Relaxed surfaces of Hg2Cd3SeS4 (I-4m2)

Miller indices refer to the conventional cell with roughly a = 4.2 Å, c = 29.4 Å. A slab's termination, or an adsorbate's site, needn't be the most stable one. Unless it was free, the lattice is the bulk crystal's, which may come from another functional.

A (1 1 10) slab (15 Cd, 10 Hg, 20 S and 5 Se atoms), relaxed in r2SCAN:
50
Lattice="5.9509 0 0 0 21.0248 0 0 0 22.9871" pbc="T T F"
Se 4.441 19.039 6.901
S 4.492 14.553 7.058
S 4.469 2.16 7.209
S 4.464 6.305 7.25
S 4.444 10.46 7.283
Hg 5.462 16.767 7.537
Hg 5.724 0.099 7.792
Cd 5.659 4.232 7.82
Cd 5.639 8.384 7.846
Cd 5.671 12.518 7.852
Hg 3.045 14.634 9.135
Se 1.574 16.85 9.23
Hg 3.221 18.991 9.247
Cd 3.102 2.128 9.335
S 1.634 0.041 9.44
S 1.605 4.201 9.439
Cd 3.086 6.285 9.368
Cd 3.071 10.444 9.405
S 1.594 8.358 9.46
S 1.596 12.524 9.468
Hg 0.076 16.808 11.406
Cd 0.09 0.023 11.467
S 4.544 2.105 11.48
Cd 0.094 4.181 11.494
S 4.544 6.258 11.507
Cd 0.09 8.34 11.521
S 4.548 10.416 11.526
Se 4.433 14.694 11.494
S 4.548 18.971 11.461
Hg 0.076 12.579 11.581
S 1.594 0.004 13.527
S 1.605 4.161 13.548
S 1.634 8.322 13.547
S 1.596 16.863 13.519
Cd 3.086 2.077 13.619
Cd 3.071 18.944 13.582
Cd 3.102 6.235 13.652
Hg 3.221 10.397 13.74
Se 1.574 12.537 13.757
Hg 3.045 14.754 13.852
Cd 5.671 16.869 15.135
Cd 5.639 21.003 15.141
Cd 5.659 4.131 15.167
Hg 5.724 8.263 15.195
Hg 5.462 12.621 15.451
S 4.464 2.058 15.737
S 4.444 18.927 15.704
S 4.469 6.203 15.778
S 4.492 14.834 15.929
Se 4.441 10.348 16.086

A (001) slab (3 Cd, 2 Hg, 4 S and 1 Se atoms), relaxed in r2SCAN with the first 4 atoms held:
10
Lattice="4.2079 0 0 0 4.2079 0 0 0 27.6113" pbc="T T F"
S 2.104 0 11.551
Cd 0 0 12.993
S 0 2.104 14.435
Cd 2.104 2.104 15.877
Hg 0 0 7.146
S 0 2.104 8.648
Cd 2.104 2.104 10.137
S 2.104 0 17.281
Hg 0 0 18.855
Se 0 2.104 20.376

A (100) slab (15 Cd, 10 Hg, 20 S and 5 Se atoms), relaxed in r2SCAN:
50
Lattice="4.2079 0 0 0 29.7126 0 0 0 22.7958" pbc="T T F"
Se 2.104 7.404 6.863
S 2.104 19.115 7.028
S 2.104 1.467 7.109
S 2.104 13.43 7.105
S 2.104 25.418 7.078
Hg 0 24.246 7.639
Cd 0 0.318 7.684
Hg 0 6.136 7.705
Cd 0 12.278 7.675
Cd 0 17.989 7.666
Hg 2.104 8.863 9.044
Hg 2.104 20.519 9.131
Cd 2.104 2.825 9.236
Se 0 22.175 9.245
S 0 10.362 9.277
Cd 2.104 14.722 9.279
Cd 2.104 26.702 9.267
S 0 28.157 9.337
S 0 4.274 9.352
S 0 16.172 9.37
S 2.104 1.408 11.398
Hg 0 5.866 11.398
Se 2.104 7.475 11.398
Cd 0 11.774 11.398
S 2.104 13.251 11.398
Cd 0 17.722 11.398
S 2.104 19.174 11.398
Hg 0 23.746 11.398
S 2.104 25.269 11.398
Cd 0 29.653 11.398
S 0 4.274 13.444
S 0 16.172 13.425
S 0 10.362 13.519
Cd 2.104 14.722 13.517
Cd 2.104 26.702 13.528
S 0 28.157 13.458
Cd 2.104 2.825 13.56
Se 0 22.175 13.551
Hg 2.104 20.519 13.665
Hg 2.104 8.863 13.752
Cd 0 0.318 15.112
Hg 0 6.136 15.091
Cd 0 12.278 15.121
Cd 0 17.989 15.13
Hg 0 24.246 15.157
S 2.104 1.467 15.687
S 2.104 13.43 15.69
S 2.104 25.418 15.718
S 2.104 19.115 15.767
Se 2.104 7.404 15.933

A (101) slab (9 Cd, 6 Hg, 12 S and 3 Se atoms), relaxed in r2SCAN with the first 10 atoms held:
30
Lattice="4.2079 0 0 -2.104 15.0045 0 0 0 26.2156" pbc="T T F"
Hg 2.104 8.079 11.356
S 0 9.545 11.564
Cd 2.104 13.824 12.17
S 2.104 0.248 12.372
Hg 0 4.566 12.984
Se 2.104 6.175 13.212
Cd 0 10.674 13.849
S 2.104 12.102 14.051
Cd 2.104 1.38 14.658
S 0 2.804 14.859
S 0 10.344 7.282
Hg 2.104 9.169 7.633
S 2.104 0.921 8.036
Cd 2.104 14.716 8.45
Se 2.104 6.806 8.84
Hg 0 5.363 9.41
Cd 0 11.264 9.695
S 2.104 12.672 9.88
Cd 2.104 1.851 10.392
S 0 3.297 10.672
S 0 8.822 15.575
Hg 2.104 7.282 15.808
Cd 2.104 13.173 16.438
S 0 14.594 16.453
Hg 0 4.062 17.316
Cd 0 10.414 17.503
Se 2.104 5.598 17.695
S 2.104 11.455 18.268
Cd 2.104 1.24 18.355
S 0 2.219 19.113
